Relaxed crystal structures

Mn3Al2Ge (Pmmm), relaxed in r2SCAN:
{"group": "Pmmm", "cell": {"a": 2.772, "b": 3.664, "c": 8.29}, "sites": [["Mn", "1a", 0, 0, 0], ["Mn", "2q", 0, 0, 0.3343], ["Al", "2t", 0.5, 0.5, 0.1635], ["Ge", "1h", 0.5, 0.5, 0.5]]}

Sc7Mn6Ge8 (I4/mmm), relaxed in r2SCAN:
{"group": "I4/mmm", "cell": {"a": 10.041, "c": 14.367}, "sites": [["Sc", "4e", 0, 0, 0.3355], ["Sc", "8h", 0.1763, 0.1763, 0], ["Sc", "16n", 0, 0.2527, 0.1908], ["Mn", "8h", 0.3782, 0.3782, 0], ["Mn", "16n", 0, 0.3322, 0.3979], ["Ge", "4d", 0, 0.5, 0.25], ["Ge", "4e", 0, 0, 0.1151], ["Ge", "8i", 0.3707, 0, 0], ["Ge", "16m", 0.2036, 0.2036, 0.3364]]}
